Relaxed structures: GaP0.3125Sb0.6875/Si0.09375Ge0.78125Sn0.125 on In0.45Ga0.55As(110)

Each layer is strained to the substrate's lattice, and an alloy is one quasirandom cell.

Bulk GaP0.3125Sb0.6875, strained in its (110) plane (16 Ga, 5 P and 11 Sb atoms), relaxed in r2SCAN+rVV10:
32
Lattice="8.2689 0 0 0 11.694 0 0 0 8.3855" pbc="T T T"
Ga 4.151 0.037 1.046
P 2.063 4.388 1.113
P 6.208 4.378 1.09
Ga 8.262 5.628 1.068
Sb 2.06 10.216 1.102
Sb 6.211 10.225 1.104
Ga 8.247 0.139 1.22
Ga 4.149 5.71 1.189
Ga 1.93 2.943 3.016
Sb 4.142 1.567 3.117
P 8.24 1.593 3.111
Ga 6.313 3.041 3.133
P 4.17 7.161 3.123
Sb 8.255 7.205 3.127
Ga 2.234 8.57 3.145
Ga 6.054 8.608 3.119
Ga 0.003 0.174 5.055
Ga 4.273 5.803 5.089
Ga 4.129 0.08 5.237
Sb 2.063 4.375 5.215
P 6.198 4.373 5.195
Ga 8.118 5.732 5.235
Sb 2.062 10.224 5.18
Sb 6.207 10.234 5.179
Ga 6.196 3.18 7.342
Sb 4.162 7.202 7.347
Ga 2.047 8.743 7.33
Sb 4.158 1.573 7.361
Sb 8.253 1.556 7.356
Sb 8.245 7.186 7.364
Ga 6.227 8.787 7.352
Ga 2.079 3.088 7.507

Bulk Si0.09375Ge0.78125Sn0.125, strained in its (110) plane (25 Ge, 3 Si and 4 Sn atoms), relaxed in r2SCAN+rVV10:
32
Lattice="8.2689 0 0 0 11.694 0 0 0 8.058" pbc="T T T"
Sn 4.114 5.688 0.941
Ge 4.157 0.001 1.038
Ge 8.25 0 0.993
Si 1.961 4.26 1.001
Ge 6.295 4.269 1.031
Ge 0.004 5.764 1.015
Ge 2.052 10.262 0.995
Ge 6.218 10.28 0.995
Ge 2.079 2.816 2.935
Ge 1.952 8.783 2.945
Si 4.188 1.497 2.986
Ge 8.215 1.476 3.005
Si 6.191 2.892 3.015
Ge 8.233 7.313 2.985
Ge 6.303 8.884 3.01
Sn 4.157 7.402 3.063
Ge 4.224 0.105 5
Ge 8.183 0.099 5.046
Sn 2.064 4.384 5.046
Ge 6.216 4.353 5.021
Ge 8.18 5.903 5.027
Sn 2.045 10.304 5.04
Ge 6.233 10.302 5.045
Ge 4.238 5.847 5.12
Ge 4.173 7.37 7.025
Ge 4.159 1.475 7.083
Ge 8.239 1.456 7.067
Ge 2.031 2.819 7.139
Ge 6.232 2.896 7.058
Ge 8.241 7.298 7.085
Ge 2.063 8.71 7.112
Ge 6.217 8.809 7.061

A superlattice of the two layers (32 Ga, 50 Ge, 10 P, 22 Sb, 6 Si and 8 Sn atoms), relaxed in r2SCAN:
128
Lattice="8.2689 0 0 0 11.694 0 0 0 32.8871" pbc="T T T"
Ga 4.143 0.028 0.869
Ga 8.26 5.653 0.887
P 2.058 4.342 1.055
P 6.217 4.353 1.095
Ga 4.158 5.733 1.127
Sb 2.069 10.158 1.106
Sb 6.203 10.184 1.058
Ga 8.253 0.123 1.158
Sb 4.143 1.493 3.028
Ga 1.933 2.9 2.977
Sb 8.259 7.132 3.049
P 8.246 1.532 3.089
Ga 6.315 2.983 3.118
P 4.174 7.095 3.121
Ga 2.24 8.502 3.142
Ga 6.054 8.545 3.078
Ga 0.005 0.125 5.02
Ga 4.281 5.746 5.074
Sb 6.21 10.187 5.132
Ga 4.13 0.036 5.184
Sb 2.07 4.322 5.18
P 6.201 4.315 5.17
Ga 8.12 5.679 5.185
Sb 2.061 10.177 5.154
Sb 4.157 1.511 7.333
Sb 8.251 1.494 7.312
Ga 6.198 3.117 7.305
Sb 8.245 7.142 7.325
Sb 4.166 7.167 7.303
Ga 2.048 8.701 7.303
Ga 6.231 8.752 7.318
Ga 2.074 3.026 7.465
P 2.064 4.338 9.442
P 6.209 4.328 9.417
Ga 8.261 5.583 9.426
Ga 4.15 11.687 9.432
Ga 4.153 5.654 9.492
Sb 2.058 10.166 9.463
Sb 6.21 10.173 9.474
Ga 8.247 0.089 9.555
P 8.244 1.561 11.422
Ga 1.937 2.914 11.352
P 4.168 7.088 11.415
Sb 4.146 1.523 11.521
Ga 6.316 3.008 11.454
Sb 8.253 7.139 11.516
Ga 2.239 8.494 11.485
Ga 6.044 8.538 11.484
Ga 0 0.064 13.283
Ga 4.275 5.761 13.381
P 6.206 4.329 13.517
Sb 2.053 10.154 13.503
Ga 4.126 0.001 13.641
Sb 2.067 4.322 13.566
Sb 6.212 10.158 13.551
Ga 8.126 5.702 13.671
Sb 4.155 7.344 15.502
Sb 8.246 1.408 15.562
Ga 6.23 3.066 15.596
Sb 4.136 1.492 15.793
Ga 2.009 2.99 15.822
Sb 8.248 7.241 15.808
Ga 2.036 8.875 15.787
Ga 6.227 8.89 15.863
Sn 4.119 5.686 17.739
Ge 8.24 0.024 17.843
Si 1.942 4.311 17.811
Ge 6.307 4.268 17.752
Ge 2.048 10.321 17.773
Ge 6.213 10.317 17.831
Ge 4.157 0.003 17.983
Ge 8.261 5.75 17.982
Ge 2.087 2.868 19.738
Ge 1.946 8.844 19.727
Si 4.19 1.563 19.84
Ge 8.211 1.555 19.811
Si 6.182 2.952 19.789
Ge 8.226 7.388 19.844
Sn 4.16 7.47 19.824
Ge 6.305 8.951 19.849
Ge 4.223 0.162 21.833
Sn 2.062 4.439 21.849
Ge 6.211 4.412 21.807
Ge 8.178 5.955 21.85
Sn 2.048 10.353 21.837
Ge 8.185 0.155 21.853
Ge 4.232 5.908 21.898
Ge 6.23 10.361 21.877
Ge 4.172 7.411 23.832
Ge 4.158 1.539 23.896
Ge 8.242 1.52 23.881
Ge 6.229 2.961 23.863
Ge 8.241 7.345 23.894
Ge 2.062 8.757 23.913
Ge 6.216 8.854 23.873
Ge 2.035 2.887 23.954
Sn 4.117 5.756 25.85
Ge 2.057 10.314 25.849
Ge 6.215 10.332 25.848
Ge 8.25 0.048 25.866
Ge 4.158 0.052 25.884
Si 1.964 4.315 25.885
Ge 6.298 4.321 25.914
Ge 0.008 5.818 25.873
Si 4.191 1.532 27.822
Ge 2.081 2.842 27.806
Ge 8.236 7.38 27.813
Ge 1.949 8.861 27.819
Ge 8.218 1.499 27.905
Si 6.194 2.917 27.894
Ge 6.31 8.953 27.866
Sn 4.158 7.472 27.996
Ge 4.229 0.178 29.839
Ge 8.174 5.933 29.801
Sn 2.057 4.435 29.894
Ge 6.22 4.397 29.89
Sn 2.051 10.362 29.939
Ge 6.232 10.359 29.906
Ge 8.183 0.185 30.015
Ge 4.239 5.865 30.037
Ge 6.215 8.703 31.791
Ge 4.166 1.566 31.894
Ge 8.231 7.228 31.869
Ge 2.063 8.584 31.879
Ge 2.066 2.921 32.026
Ge 6.21 3.004 31.989
Ge 4.181 7.245 32.05
Ge 8.242 1.563 32.066
